Relaxed surfaces of GeLiNi2 (Fm-3m)

Miller indices refer to the conventional cell with roughly a = 5.6 Å. A slab's termination, or an adsorbate's site, needn't be the most stable one. Unless it was free, the lattice is the bulk crystal's, which may come from another functional.

A (110) slab (4 Ge, 4 Li and 8 Ni atoms), relaxed in RPBE:
16
Lattice="4.0588 0 0 0 5.74 0 0 0 20.1482" pbc="T T F"
Li 0 2.87 6.555
Ge 0 0 6.928
Ni 2.029 1.276 7.24
Ni 2.029 4.464 7.24
Ni 0 1.428 8.984
Ni 0 4.312 8.984
Ge 2.029 2.87 9.058
Li 2.029 0 9.238
Li 0 2.87 10.911
Ge 0 0 11.09
Ni 2.029 1.442 11.164
Ni 2.029 4.298 11.164
Ni 0 1.594 12.908
Ni 0 4.146 12.908
Ge 2.029 2.87 13.22
Li 2.029 0 13.594

A (110) slab with H added as an adsorbate (8 Ge, 1 H, 8 Li and 16 Ni atoms), relaxed in RPBE with the first 16 atoms held:
33
Lattice="4.0588 5.74 0 -4.0588 5.74 0 0 0 20.1482" pbc="T T F"
Li 0 2.87 5.305
Li 0 8.61 5.305
Ge 0 0 5.678
Ge 0 5.74 5.678
Ni -2.029 4.464 5.99
Ni 2.029 4.464 5.99
Ni -2.029 7.016 5.99
Ni 2.029 7.016 5.99
Ni 0 1.428 7.734
Ni 0 4.312 7.734
Ni 0 7.168 7.734
Ni 0 10.052 7.734
Ge -2.029 2.87 7.808
Ge 2.029 2.87 7.808
Li -2.029 5.74 7.988
Li 2.029 5.74 7.988
Li 0 2.92 9.687
Li 0 8.56 9.687
Ge 0 5.74 9.789
Ge 0 0 9.881
Ni -2.041 4.303 9.896
Ni 2.041 4.303 9.896
Ni -2.041 7.177 9.896
Ni 2.041 7.177 9.896
Ni 0 1.682 11.641
Ni 0 9.798 11.641
Ni 0 4.309 11.762
Ni 0 7.171 11.762
Ge -2.029 2.87 11.934
Ge 2.029 2.87 11.934
Li -2.096 5.74 12.398
Li 2.096 5.74 12.398
H 0 5.74 12.676

A (110) slab with OH added as an adsorbate (8 Ge, 1 H, 8 Li, 16 Ni and 1 O atoms), relaxed in RPBE with the first 16 atoms held:
34
Lattice="4.0588 5.74 0 -4.0588 5.74 0 0 0 20.1482" pbc="T T F"
Li 0 2.87 5.305
Li 0 8.61 5.305
Ge 0 0 5.678
Ge 0 5.74 5.678
Ni -2.029 4.464 5.99
Ni 2.029 4.464 5.99
Ni -2.029 7.016 5.99
Ni 2.029 7.016 5.99
Ni 0 1.428 7.734
Ni 0 4.312 7.734
Ni 0 7.168 7.734
Ni 0 10.052 7.734
Ge -2.029 2.87 7.808
Ge 2.029 2.87 7.808
Li -2.029 5.74 7.988
Li 2.029 5.74 7.988
Li 0.002 2.861 9.692
Li 0.002 8.619 9.693
Ge -4.057 5.74 9.834
Ge 0.002 5.739 9.781
Ni -2.046 4.321 9.917
Ni 2.05 4.321 9.917
Ni -2.046 7.159 9.917
Ni 2.05 7.158 9.917
Ni 0.002 4.241 11.642
Ni 0.002 7.237 11.641
Ni 0.002 1.706 11.804
Ni 0.002 9.773 11.806
Ge -2.028 2.868 11.921
Ge -2.028 8.609 11.921
Li -2.157 5.738 12.376
Li 2.161 5.738 12.377
O 0.002 0.002 12.992
H 0.003 0.006 13.963
